Relaxed structures from a DFT study of atomic O adsorbed on GaAs(100)-(2×2), ending in As dimers with one H each

They can include metastable forms and reference structures, such as a clean host or a free molecule. Learned potentials proposed many of the starting structures, and made any amorphous part.

A slab (As40Ga32H8O), relaxed in r2SCAN+rVV10 with the first 36 atoms held:
81
Lattice="11.2952 0 0 0 11.2952 0 0 0 31" pbc="T T F"
H 3.93 3.989 5
H 10.189 4.482 5
H 9.578 9.637 5
H 4.541 10.13 5
As 6.582 0.918 6.049
As 1.889 1.906 6.049
As 0.935 6.565 6.049
As 7.537 7.554 6.049
As 3.645 3.647 6.444
As 10.473 4.824 6.444
As 9.293 9.295 6.444
As 4.826 10.472 6.444
Ga 2.819 0.202 7.573
Ga 5.653 2.621 7.573
Ga 0.199 2.83 7.589
Ga 2.625 5.642 7.589
Ga 8.466 5.85 7.573
Ga 0.005 8.269 7.573
Ga 5.846 8.477 7.589
Ga 8.273 11.289 7.589
As 9.883 1.412 8.899
As 7.059 4.236 8.864
As 4.236 7.059 8.899
As 1.412 9.883 8.864
As 4.236 1.412 9.125
As 9.883 7.059 9.125
As 1.412 4.236 9.158
As 7.059 9.883 9.158
Ga 0 0 10.434
Ga 5.648 0 10.434
Ga 2.824 2.824 10.434
Ga 8.471 2.824 10.434
Ga 0 5.648 10.434
Ga 5.648 5.648 10.434
Ga 2.824 8.471 10.434
Ga 8.471 8.471 10.434
As 4.288 4.193 11.84
As 9.83 4.28 11.837
As 9.935 9.84 11.84
As 4.185 9.923 11.839
As 1.454 1.36 11.852
As 7.02 1.462 11.854
As 7.101 7.009 11.854
As 1.369 7.113 11.853
Ga 8.495 0.002 13.117
Ga 11.271 2.819 13.107
Ga 2.847 5.654 13.11
Ga 5.625 8.465 13.116
Ga 5.652 2.85 13.402
Ga 8.47 5.623 13.402
Ga 0.001 8.498 13.406
Ga 2.822 11.266 13.399
As 1.402 4.245 14.43
As 7.057 9.884 14.442
As 9.885 1.414 14.481
As 4.236 7.056 14.485
As 4.237 1.407 14.863
As 7.063 4.236 14.909
As 9.88 7.062 14.871
As 1.414 9.884 14.912
Ga 2.576 2.853 16.041
Ga 11.264 0.24 16.102
Ga 8.501 2.582 16.103
Ga 0.236 5.617 16.071
Ga 5.632 5.894 16.11
Ga 2.858 8.232 16.108
Ga 8.228 8.507 16.071
Ga 5.888 11.262 16.074
As 10.481 3.648 17.222
As 3.64 4.818 17.192
As 4.837 9.293 17.227
As 9.284 10.476 17.222
As 7.542 0.913 17.634
As 0.934 1.921 17.625
As 1.897 6.552 17.619
As 6.58 7.564 17.642
H 10.166 3.995 18.659
H 4.516 9.64 18.663
H 9.603 10.127 18.658
O 4.152 4.345 18.851
H 3.458 3.805 19.251
